Relaxed crystal structures

WSb2O6 (Pc), relaxed in r2SCAN+D4:
{"group": "Pc", "cell": {"a": 9.255, "b": 4.922, "c": 5.581, "beta": 97.01}, "sites": [["Sb", "2a", 0.172, 0.7955, 0.86], ["Sb", "2a", 0.8363, 0.699, 0.1301], ["W", "2a", 0.5071, 0.253, 0.0343], ["O", "2a", 0.0707, 0.939, 0.1305], ["O", "2a", 0.943, 0.5681, 0.8546], ["O", "2a", 0.3219, 0.1015, -0.0299], ["O", "2a", 0.6946, 0.3953, 0.0003], ["O", "2a", 0.4496, 0.5352, 0.2036], ["O", "2a", 0.5678, -0.0341, 0.7841]]}

Sb2O3 (Cmc21), relaxed in r2SCAN+D4:
{"group": "Cmc2_1", "cell": {"a": 4.161, "b": 14.728, "c": 5.705}, "sites": [["Sb", "4a", 0, 0.0989, 0], ["Sb", "4a", 0, 0.3412, 0.0647], ["O", "4a", 0, 0.1493, 0.6767], ["O", "4a", 0, 0.2145, 0.1677], ["O", "4a", 0, 0.3897, 0.396]]}

ScSbO3 (P63mc), relaxed in r2SCAN+D4:
{"group": "P6_3mc", "cell": {"a": 5.714, "c": 5.656}, "sites": [["Sc", "2a", 0, 0, 0], ["Sb", "2b", "1/3", "2/3", 0.0839], ["O", "6c", 0.1591, 0.8409, 0.2536]]}
